Relaxed point defects in CuAlO2 (R-3m)

Each is one defect in a periodic cell, named by the atoms that it adds and removes. Nearby atoms may have rearranged, and its site needn't be the most stable one. Unless it was free, the lattice is the bulk crystal's, which may come from another functional.

Cu in place of one Al atom (Al19Cu21O40, charge -1, atomic moments summing to 1 μB), loosely relaxed in r2SCAN:
80
Lattice="0 9.8553 0 7.1124 4.1064 -5.6476 -7.1124 4.1064 -5.6476" pbc="T T T"
Cu 0.001 13.135 -11.292
O 0 8.203 -9.446
O -1.413 10.672 -9.441
O 1.412 10.67 -9.444
O 0.002 13.142 -9.429
O -1.411 15.605 -9.419
O 1.415 15.601 -9.425
Al -1.415 7.392 -8.471
Al 1.418 7.388 -8.474
Al 0 9.848 -8.481
Al -2.838 9.854 -8.474
Al 2.84 9.853 -8.475
Al -1.413 12.319 -8.472
Al 1.416 12.316 -8.474
Al -2.836 14.781 -8.469
Al 0.002 14.784 -8.463
Al 2.842 14.779 -8.47
O -2.829 6.572 -7.508
O 0.003 6.574 -7.5
O 2.834 6.568 -7.511
O -4.241 9.015 -7.511
O -1.412 9.032 -7.518
O 1.415 9.03 -7.526
O 4.24 9.005 -7.513
O -2.81 11.495 -7.517
O 0.001 11.491 -7.517
O 2.806 11.492 -7.516
O -4.243 13.971 -7.502
O -1.409 13.963 -7.5
O 1.416 13.962 -7.504
O 4.251 13.968 -7.503
Cu -5.692 6.564 -5.66
Cu 2.853 6.568 -5.65
Cu 5.694 6.565 -5.658
Cu -1.463 9.054 -5.657
Cu 1.474 9.064 -5.67
Cu -2.843 11.5 -5.651
Cu 0.003 11.498 -5.653
Cu -1.415 4.107 -5.637
Cu 1.422 4.108 -5.64
Cu -2.849 6.567 -5.648
Cu 0 6.552 -5.632
Cu -4.265 9.027 -5.645
Cu 4.268 9.027 -5.648
Cu -5.645 11.472 -5.638
Cu 2.847 11.501 -5.65
Cu 5.64 11.464 -5.627
Cu -4.26 13.959 -5.648
Cu 4.263 13.96 -5.648
O 1.594 9.119 -3.852
O -4.28 4.1 -3.788
O -1.431 4.099 -3.776
O 1.433 4.102 -3.779
O 4.282 4.104 -3.787
O -0.004 6.481 -3.785
O -2.865 6.556 -3.795
O 2.865 6.56 -3.795
O -4.299 9.032 -3.779
O 4.309 9.036 -3.782
O -1.564 9.097 -3.83
O -2.867 11.512 -3.785
O 0.002 11.506 -3.796
O 2.876 11.522 -3.784
Al -2.851 3.28 -2.826
Al 0.003 3.283 -2.825
Al 2.855 3.286 -2.824
Al -1.434 5.752 -2.802
Al 1.431 5.755 -2.809
Al -2.853 8.205 -2.818
Cu 0.003 8.21 -2.824
Al 2.856 8.216 -2.832
Al -1.427 10.666 -2.839
Al 1.438 10.669 -2.846
O -1.429 2.465 -1.872
O 1.436 2.467 -1.873
O 0.003 4.915 -1.853
O 0.008 9.94 -1.864
O -1.59 7.302 -1.798
O 1.569 7.324 -1.818
Cu 0.003 0.014 -0.018
